Relaxed structures from a DFT study of these cases:
- the reaction Hf(py)* + pyridine(g) → Hf(py)2* (py = pyridine) at the added Hf atom (originally bonded to 6 F) on HfF4(100) with one added HfF4 unit
- the reaction Hf(py)2* + 4 F* → HfF4(py)2(g) (py = pyridine) at the added Hf atom (originally bonded to 6 F) on HfF4(100) with one added HfF4 unit
- the reaction Hf* + 4 F* → HfF4(g) at the added Hf atom (originally bonded to 6 F) on HfF4(100) with one added HfF4 unit
- the reaction Hf* + 4 F* + 2 pyridine(g) → HfF4(py)2(g) (py = pyridine) at the added Hf atom (originally bonded to 6 F) on HfF4(100) with one added HfF4 unit
- the etch reaction HfF4(s) + 2 pyridine(g) → HfF4(py)2(g) (py = pyridine) of bulk HfF4 (C2/c)
- the added Hf atom (originally bonded to 6 F) carrying 1 py (py = pyridine) on HfF4(100) with one added HfF4 unit
- the added Hf atom (originally bonded to 6 F) carrying 2 py (py = pyridine) on HfF4(100) with one added HfF4 unit

They can include metastable forms and reference structures, such as a clean host or a free molecule. Learned potentials proposed many of the starting structures, and made any amorphous part.

A molecule (C10F4H10HfN2), relaxed in r2SCAN+rVV10:
27
C10F4H10HfN2
Hf -1.963 -1.13 0.637
F -1.179 -0.549 2.335
F -1.953 -1.258 -1.318
F -2.196 -2.991 1.025
F -3.716 -0.398 0.886
N 0.366 -1.617 0.233
C 1.31 -1.362 1.151
C 2.64 -1.7 0.964
C 3.012 -2.334 -0.213
C 2.036 -2.606 -1.161
C 0.729 -2.231 -0.903
H 0.96 -0.879 2.054
H 3.365 -1.47 1.733
H 4.044 -2.612 -0.387
H 2.277 -3.103 -2.091
H -0.07 -2.41 -1.611
N -1.25 1.102 0.056
C -1.123 1.491 -1.221
C -0.794 2.789 -1.574
C -0.596 3.727 -0.572
C -0.734 3.33 0.75
C -1.059 2.012 1.023
H -1.301 0.72 -1.96
H -0.7 3.052 -2.619
H -0.341 4.751 -0.817
H -0.595 4.027 1.566
H -1.171 1.647 2.035
